Relaxed surfaces of HfTiSc2Ir4 (Pm)

Miller indices refer to the conventional cell with roughly a = 4.6 Å, b = 3.1 Å, c = 9.2 Å, beta = 95.5°. A slab's termination, or an adsorbate's site, needn't be the most stable one. Unless it was free, the lattice is the bulk crystal's, which may come from another functional.

A (001) slab (1 Hf, 4 Ir, 2 Sc and 1 Ti atoms), relaxed in RPBE with the first 4 atoms held:
8
Lattice="3.1228 0 0 0 4.6734 0 0 0 22.0119" pbc="T T F"
Ti 0 2.564 9.767
Ir 1.561 0.213 9.851
Ir 1.561 2.425 11.968
Hf 0 0.064 12.163
Sc 0 0.222 7.459
Ir 1.561 2.558 7.79
Ir 1.561 0.077 14.308
Sc 0 2.409 14.532

A (001) slab (1 Hf, 4 Ir, 2 Sc and 1 Ti atoms), relaxed in RPBE with the first 4 atoms held:
8
Lattice="3.1228 0 0 0 4.6734 0 0 0 22.0119" pbc="T T F"
Sc 0 0.222 6.209
Ir 1.561 2.558 6.54
Ti 0 2.564 8.517
Ir 1.561 0.213 8.601
Ir 1.561 2.556 10.788
Hf 0 0.221 10.927
Ir 1.561 0.218 13.074
Sc 0 2.556 13.309

A (001) slab (1 Hf, 4 Ir, 2 Sc and 1 Ti atoms), relaxed in RPBE with the first 4 atoms held:
8
Lattice="3.1228 0 0 0 4.6734 0 0 0 22.0119" pbc="T T F"
Sc 0 2.409 6.23
Ir 1.561 0.077 6.454
Hf 0 0.064 8.599
Ir 1.561 2.425 8.793
Ir 1.561 0.078 10.953
Ti 0 2.411 11.024
Ir 1.561 2.415 13
Sc 0 0.078 13.334

A (001) slab with CO added as an adsorbate (1 C, 2 Hf, 8 Ir, 1 O, 4 Sc and 2 Ti atoms), relaxed in RPBE with the first 8 atoms held:
18
Lattice="3.1228 4.6734 0 -3.1228 4.6734 0 0 0 22.0119" pbc="T T F"
Sc 0 2.409 6.23
Sc 0 7.082 6.23
Ir -1.561 4.75 6.454
Ir 1.561 4.75 6.454
Hf 0 0.064 8.599
Hf 0 4.738 8.599
Ir -1.561 2.425 8.793
Ir 1.561 2.425 8.793
Ti -0.036 2.405 10.979
Ir 1.562 4.634 11.016
Ir -1.561 4.853 11.013
Ti 0.036 7.079 10.979
Ir -1.562 2.407 12.982
Ir 1.561 2.408 13.184
Sc 0 0.071 13.338
Sc 0 4.744 13.338
C 1.559 2.4 15.06
O 1.557 2.393 16.237

A (001) slab with CO added as an adsorbate (1 C, 2 Hf, 8 Ir, 1 O, 4 Sc and 2 Ti atoms), relaxed in RPBE with the first 8 atoms held:
18
Lattice="3.1228 4.6734 0 -3.1228 4.6734 0 0 0 22.0119" pbc="T T F"
Sc 0 0.222 6.209
Sc 0 4.896 6.209
Ir -1.561 2.558 6.54
Ir 1.561 2.558 6.54
Ti 0 2.564 8.517
Ti 0 7.238 8.517
Ir -1.561 4.887 8.601
Ir 1.561 4.887 8.601
Hf 0.027 0.226 10.877
Ir -1.561 2.497 10.881
Ir 1.562 2.626 10.881
Hf -0.028 4.899 10.878
Ir -1.562 4.903 13.055
Ir 1.56 4.902 13.229
Sc 0 2.565 13.313
Sc 0 7.239 13.313
C 1.552 4.904 15.105
O 1.546 4.903 16.279
